Relaxed structures: P4/nmm WO3(001) on P4/nmm NdSF(001)

1 cell of WO3(001) on 2 of NdSF(001), with [010] along [110]; the film is strained by +4.9% and +4.9% in the plane and −5.1% along its normal. The learned potential PET-MAD placed the film on the substrate, for up to three pairs of terminations. DFT then relaxed up to 6 Å on each side of the interface, with the rest of the substrate held and the rest of the film rigid, and the same atoms of each slab alone.

The interface (12 F, 12 Nd, 36 O, 12 S and 12 W atoms), relaxed in r2SCAN+rVV10:
84
Lattice="3.932 3.932 0 -3.932 3.932 0 0 0 56" pbc="T T F"
S -1.961 3.931 6.664
S 1.971 3.931 6.664
Nd 0.006 1.96 7.618
Nd 0.005 5.892 7.618
F -1.963 1.962 9.275
F -3.925 3.928 9.277
F 0.007 3.928 9.277
F -1.963 5.894 9.275
Nd -1.966 3.93 10.916
Nd 1.966 3.93 10.916
S 0 1.966 11.814
S 0 5.898 11.814
S -1.966 3.932 13.866
S 1.966 3.932 13.866
Nd 0 1.966 14.717
Nd 0 5.898 14.717
F 0 0 16.289
F -1.966 1.966 16.289
F 1.966 1.966 16.289
F 0 3.932 16.289
Nd -1.966 3.932 17.862
Nd 1.966 3.932 17.862
S 0 1.966 18.712
S 0 5.898 18.712
S -1.966 3.932 20.765
S 1.966 3.932 20.765
Nd 0 1.966 21.564
Nd -0.007 5.905 21.678
F 0.02 0.096 23.152
F 1.87 1.946 23.151
F -1.874 1.958 23.222
F 0.008 3.84 23.222
Nd -1.976 3.942 24.669
Nd 1.945 3.953 24.832
S -0.093 5.99 25.343
S 0.212 1.756 25.997
O 1.437 4.458 27.009
O -2.979 2.99 28.302
O -1.019 4.95 28.317
W 0.773 5.131 28.506
W 0.788 1.18 28.639
O -0.937 1.042 28.802
O 0.93 2.903 28.816
O -2.784 4.729 30.434
O 0.959 4.963 30.387
W 0.812 1.171 32.24
O -0.959 1.014 32.312
O 0.972 2.927 32.277
O -0.962 4.91 32.259
W 0.791 5.108 32.287
O 0.942 6.856 32.291
O -2.891 4.844 34.149
O 1.001 4.881 34.133
O -0.959 1.014 36.032
W 0.812 1.171 35.961
O 0.972 2.927 35.998
O -0.962 4.91 35.98
W 0.799 5.101 36.037
O 0.942 6.856 36.012
O -2.891 4.844 37.87
O 1.001 4.881 37.853
W 0.812 1.171 39.682
O 0.972 2.927 39.718
O -0.962 4.91 39.7
O 0.942 6.856 39.733
O -0.959 1.014 39.753
W 0.799 5.101 39.757
O -2.891 4.844 41.591
O 1.001 4.881 41.574
W 0.812 1.171 43.403
O 0.972 2.927 43.439
O -0.962 4.91 43.421
O -0.959 1.014 43.474
W 0.799 5.101 43.478
O 0.942 6.856 43.453
O 1.08 4.788 45.324
O -2.863 4.858 45.283
W 0.938 4.96 47.091
O -0.823 4.853 47.285
O 1.055 6.722 47.265
W 0.872 1.096 47.367
O 1.032 2.934 47.374
O 2.966 4.86 47.36
O -2.787 4.744 49.021

The strained slab of P4/nmm WO3(001) alone (36 O and 12 W atoms), relaxed in r2SCAN+rVV10:
48
Lattice="3.932 3.932 0 -3.932 3.932 0 0 0 35.84" pbc="T T F"
O 1.149 4.731 6.777
O -2.897 2.94 8.417
O -0.973 4.863 8.438
W 0.865 5.033 8.425
O -0.829 0.917 8.538
O 1.051 2.793 8.56
W 0.933 1.029 8.725
O -2.862 4.793 10.489
O 1.057 4.864 10.484
W 0.811 1.173 12.34
W 0.801 5.1 12.337
O -0.961 1.016 12.411
O 0.97 2.928 12.376
O -0.964 4.912 12.358
O 0.941 6.857 12.39
O -2.893 4.845 14.248
O 0.999 4.882 14.232
O -0.961 1.016 16.132
W 0.811 1.173 16.061
O 0.97 2.928 16.097
O -0.964 4.912 16.079
W 0.797 5.103 16.136
O 0.941 6.857 16.111
O -2.893 4.845 17.969
O 0.999 4.882 17.953
W 0.811 1.173 19.782
O 0.97 2.928 19.818
O -0.964 4.912 19.8
O 0.941 6.857 19.832
O -0.961 1.016 19.853
W 0.797 5.103 19.857
O -2.893 4.845 21.69
O 0.999 4.882 21.674
W 0.811 1.173 23.502
O 0.97 2.928 23.539
O -0.964 4.912 23.52
O -0.961 1.016 23.573
W 0.797 5.103 23.578
O 0.941 6.857 23.553
O 1.078 4.79 25.423
O -2.864 4.859 25.383
W 0.936 4.962 27.191
O -0.825 4.855 27.384
O 1.054 6.724 27.365
W 0.871 1.097 27.466
O 1.031 2.935 27.473
O 2.964 4.862 27.459
O -2.788 4.746 29.121
